Relaxed point defects in InSb2Se (P-1)

Each is one defect in a periodic cell, named by the atoms that it adds and removes. Nearby atoms may have rearranged, and its site needn't be the most stable one. Unless it was free, the lattice is the bulk crystal's, which may come from another functional.

Se in place of one In atom (In11Sb24Se13, charge -1), relaxed in r2SCAN+rVV10:
48
Lattice="3.2644 6.2757 -8.1476 -0.9279 8.2937 9.0764 12.3653 1.5835 -0.1848" pbc="T T T"
In 12.484 7.957 -6.817
Se 4.064 7.197 -6.525
Sb 6.355 5.874 -4.611
Sb 10.554 6.521 -4.533
Sb 2.254 5.491 -4.367
Sb 6.128 8.582 -3.598
Sb 10.182 9.154 -3.519
Sb 14.351 9.716 -3.434
Sb 8.556 5.343 -2.825
Sb 12.702 5.867 -2.768
Sb 4.521 4.773 -2.697
Sb 5.721 11.975 -2.366
Sb 9.795 12.496 -2.393
Sb 14.019 13.046 -2.431
Se 3.078 1.745 -1.023
In 8.425 7.501 -0.954
In 4.258 6.917 -0.849
In 12.538 7.912 -0.834
Se 7.328 2.312 -0.53
Se 12.283 10.498 -0.218
In 9.7 14.272 -0.197
Se 11.357 2.758 -0.143
Se 4.043 9.44 -0.07
Se 8.075 10.041 -0.142
In 5.539 13.688 -0.069
In 13.983 14.733 -0.125
Se 6.487 6.425 0.631
In 5.005 1.746 0.709
Se 10.498 7.08 0.732
Se 2.357 5.941 0.856
Se 11.89 13.741 1.248
In 10.268 9.669 1.357
In 6.186 8.922 1.489
Se 3.728 12.557 1.474
Se 7.729 13.61 1.472
In 2.088 8.523 1.565
Sb 4.769 3.629 2.854
Sb 8.902 4.071 2.95
Sb 0.545 3.139 3.011
Sb 6.142 10.878 3.515
Sb 10.176 11.474 3.543
Sb 1.946 10.469 3.677
Sb 8.505 7.49 4.087
Sb 0.218 6.626 4.225
Sb 4.323 7.207 4.201
Sb 8.321 10.118 5.249
Sb 12.373 10.791 5.237
Sb 4.19 9.831 5.382

Se in place of one In atom (In11Sb24Se13, charge -3), loosely relaxed in r2SCAN+rVV10:
48
Lattice="3.2644 6.2757 -8.1476 -0.9279 8.2937 9.0764 12.3653 1.5835 -0.1848" pbc="T T T"
Se 4.236 7.375 -6.27
Sb 2.462 5.611 -4.671
Sb 6.456 6.017 -4.627
Sb 10.637 6.374 -4.609
Sb 10.397 9.076 -3.69
Sb 14.408 9.648 -3.456
Sb 6.396 8.567 -3.33
Sb 12.881 5.959 -2.92
Sb 4.541 4.855 -2.845
Sb 8.687 5.362 -2.785
Sb 9.769 12.461 -2.264
Sb 13.918 12.93 -2.332
Sb 5.712 11.975 -2.194
Se 11.162 2.722 -1.169
Se 2.973 1.787 -1.05
In 12.572 8.03 -1.033
In 4.283 6.859 -0.864
In 8.474 7.459 -0.943
Se 7.045 2.447 -0.727
In 9.648 14.34 -0.111
In 13.884 14.725 -0.11
Se 4.028 9.342 0.006
In 5.424 13.752 0.033
Se 8.232 9.906 0.105
Se 12.262 10.485 0.059
Se 6.518 6.308 0.621
Se 10.678 6.862 0.6
In 4.857 1.856 0.736
In 9.351 2.347 0.663
Se 2.355 5.798 0.738
In 6.209 8.779 1.537
Se 3.606 12.615 1.509
Se 7.641 13.733 1.538
Se 11.769 14.174 1.467
In 10.399 9.264 1.628
In 2.138 8.28 1.673
Sb 9.06 4.19 2.855
Sb 4.825 3.673 2.951
Sb 0.797 3.184 3.28
Sb 6.059 10.819 3.458
Sb 10.076 11.319 3.543
Sb 1.866 10.344 3.618
Sb 8.424 7.521 4.201
Sb 4.28 7.184 4.325
Sb 0.154 6.621 4.456
Sb 8.146 10.161 5.307
Sb 12.285 10.903 5.308
Sb 4.096 9.876 5.361

Se in place of one In atom (In11Sb24Se13, charge -5), loosely relaxed in r2SCAN+rVV10:
48
Lattice="3.2644 6.2757 -8.1476 -0.9279 8.2937 9.0764 12.3653 1.5835 -0.1848" pbc="T T T"
Se 4.269 7.424 -6.301
Sb 4.073 9.44 -4.795
Sb 2.507 5.671 -4.704
Sb 6.505 6.023 -4.59
Sb 10.629 6.359 -4.625
Sb 10.337 9.191 -3.609
Sb 14.398 9.647 -3.4
Sb 6.406 8.555 -3.232
Sb 12.906 5.968 -2.976
Sb 4.568 4.788 -2.858
Sb 8.715 5.288 -2.795
Sb 9.817 12.312 -2.354
Sb 13.929 12.949 -2.333
Sb 5.712 11.988 -2.159
Se 3.002 1.809 -1.052
Se 11.104 2.719 -1.139
In 12.553 7.939 -0.998
In 8.521 7.432 -0.934
In 4.336 6.771 -0.822
Se 6.969 2.933 -0.483
In 13.84 14.721 -0.101
Se 4.033 9.293 -0.005
Se 12.236 10.408 0.025
Se 8.301 9.909 0.119
In 5.476 13.779 0.051
Se 10.708 6.759 0.616
In 9.279 2.272 0.703
Se 6.54 6.326 0.713
In 4.881 1.82 0.762
Se 2.362 5.768 0.753
Se 11.609 14.157 1.236
Se 7.774 13.764 1.375
In 6.255 8.825 1.518
Se 3.605 12.654 1.496
In 2.114 8.286 1.649
In 10.433 9.18 1.741
Sb 9.073 4.139 2.888
Sb 4.768 3.626 2.976
Sb 6.037 10.787 3.501
Sb 1.829 10.321 3.612
Sb 10.016 11.36 3.575
Sb 8.44 7.473 4.173
Sb 4.308 7.073 4.277
Sb 0.157 6.642 4.448
Sb 12.245 10.916 5.313
Sb 4.124 9.751 5.395
Sb 8.098 10.138 5.37
In 6.28 8.519 7.554

Se in place of one Sb atom (In12Sb23Se13, charge +1), relaxed in r2SCAN+rVV10:
48
Lattice="3.2644 6.2757 -8.1476 -0.9279 8.2937 9.0764 12.3653 1.5835 -0.1848" pbc="T T T"
Se 4.056 9.093 -5.079
Sb 6.47 5.826 -4.588
Sb 10.609 6.554 -4.619
Sb 2.397 5.35 -4.52
Sb 14.517 9.576 -3.691
Sb 6.354 8.447 -3.49
Sb 10.392 9.213 -3.542
Sb 12.799 5.962 -2.878
Sb 8.676 5.463 -2.826
Sb 4.551 4.795 -2.72
Sb 13.95 12.934 -2.356
Sb 9.846 12.397 -2.3
Sb 5.67 11.817 -2.242
In 8.398 7.659 -0.972
In 12.576 8.087 -0.974
Se 7.03 2.324 -0.787
Se 11.166 2.914 -0.798
In 4.33 6.889 -0.791
Se 2.927 1.841 -0.635
In 13.795 14.764 -0.182
In 5.544 13.696 -0.086
In 9.691 14.192 -0.106
Se 4.05 9.438 0.041
Se 8.123 10.128 0.049
Se 12.299 10.591 -0.05
Se 10.577 7.037 0.507
Se 6.564 6.448 0.655
In 9.128 2.291 0.83
Se 2.344 5.892 0.76
In 0.914 1.229 0.933
In 5.086 1.682 0.931
In 10.34 9.501 1.491
Se 7.671 13.574 1.529
Se 11.81 14.168 1.499
In 2.113 8.405 1.619
In 6.225 8.934 1.565
Se 3.547 13.13 1.624
Sb 9.043 4.266 2.874
Sb 4.853 3.656 2.952
Sb 10.192 11.402 3.584
Sb 1.949 10.265 3.746
Sb 5.988 10.796 3.686
Sb 4.317 6.928 4.249
Sb 8.445 7.595 4.236
Sb 0.192 6.438 4.278
Sb 8.244 10.25 5.341
Sb 12.373 10.612 5.255
Sb 4.126 9.514 5.43

Se in place of one Sb atom (In12Sb23Se13, charge -1), loosely relaxed in r2SCAN+rVV10:
48
Lattice="3.2644 6.2757 -8.1476 -0.9279 8.2937 9.0764 12.3653 1.5835 -0.1848" pbc="T T T"
In 8.383 7.836 -7.099
In 12.5 8.343 -7.066
Se 4.048 9.021 -5.011
Sb 12.241 10.33 -5.043
Sb 6.438 5.929 -4.462
Sb 10.592 6.493 -4.509
Sb 2.299 5.453 -4.325
Sb 6.12 8.575 -3.468
Sb 10.291 9.112 -3.354
Sb 14.173 9.503 -3.132
Sb 12.807 5.558 -2.882
Sb 8.654 5.264 -2.779
Sb 4.55 4.685 -2.697
Sb 14.049 13.057 -2.4
Sb 5.689 12.009 -2.325
Sb 9.852 12.518 -2.346
In 12.633 8.026 -1.127
In 8.521 7.223 -0.736
In 4.345 6.63 -0.638
Se 2.952 2.075 -0.513
Se 7.09 2.474 -0.523
Se 11.102 3.3 -0.469
In 9.722 14.454 -0.273
Se 4.091 9.248 -0.074
Se 8.15 9.813 -0.144
Se 12.261 10.672 -0.058
Se 10.766 7.003 0.652
Se 2.284 5.886 0.864
Se 6.551 6.323 0.876
In 0.972 1.24 1.025
Se 7.669 13.567 1.243
Se 11.93 14.146 1.186
Se 3.528 13.229 1.325
In 10.357 9.534 1.391
In 2.063 8.474 1.542
In 6.227 8.916 1.51
Sb 4.827 3.547 3.04
Sb 10.124 11.435 3.473
Sb 1.96 10.375 3.649
Sb 6.039 10.88 3.554
Sb 0.238 6.417 4.12
Sb 4.369 7.003 4.128
Sb 8.533 7.495 4.09
Sb 12.334 10.678 5.131
Sb 8.286 10.109 5.219
Sb 4.164 9.584 5.294
In 10.514 9.04 7.584
In 2.234 7.755 7.836

Se in place of one Sb atom (In12Sb23Se13, charge -3), loosely relaxed in r2SCAN+rVV10:
48
Lattice="3.2644 6.2757 -8.1476 -0.9279 8.2937 9.0764 12.3653 1.5835 -0.1848" pbc="T T T"
In 4.209 7.345 -7.03
In 8.395 7.727 -6.994
In 12.54 8.136 -6.91
Sb 12.245 10.319 -5.081
Sb 8.046 9.752 -5.043
Se 4.037 8.82 -4.909
Sb 6.492 5.89 -4.362
Sb 10.584 6.413 -4.435
Sb 2.307 5.413 -4.292
Sb 10.287 9.147 -3.331
Sb 6.326 8.482 -3.164
Sb 14.243 9.556 -3.214
Sb 8.705 5.002 -2.758
Sb 12.842 5.542 -2.815
Sb 4.567 4.665 -2.613
Sb 14.055 13.053 -2.464
Sb 9.88 12.542 -2.391
In 12.589 8.094 -1.187
In 8.403 7.568 -1.136
In 4.362 6.646 -0.58
Se 2.929 2.001 -0.4
Se 11.097 3.154 -0.425
Se 7.09 2.563 -0.33
Se 4.087 9.292 -0.102
Se 8.108 10.225 -0.054
Se 12.287 10.757 -0.13
Se 10.591 7.144 0.469
Se 6.63 6.468 0.802
Se 2.239 5.94 0.856
Se 11.876 14.016 1.097
Se 7.721 13.531 1.22
In 10.329 9.654 1.311
Se 3.55 13.082 1.283
In 6.269 9.035 1.448
In 2.056 8.54 1.505
Sb 10.125 11.456 3.497
Sb 5.991 10.907 3.556
Sb 1.916 10.399 3.659
Sb 8.563 7.401 3.974
Sb 0.251 6.44 4.07
Sb 4.386 6.985 4.068
Sb 8.234 10.143 5.208
Sb 12.325 10.685 5.16
Sb 4.148 9.549 5.286
Sb 2.439 5.723 5.782
In 10.483 8.953 7.596
In 6.423 8.358 7.745
In 2.265 7.728 7.839
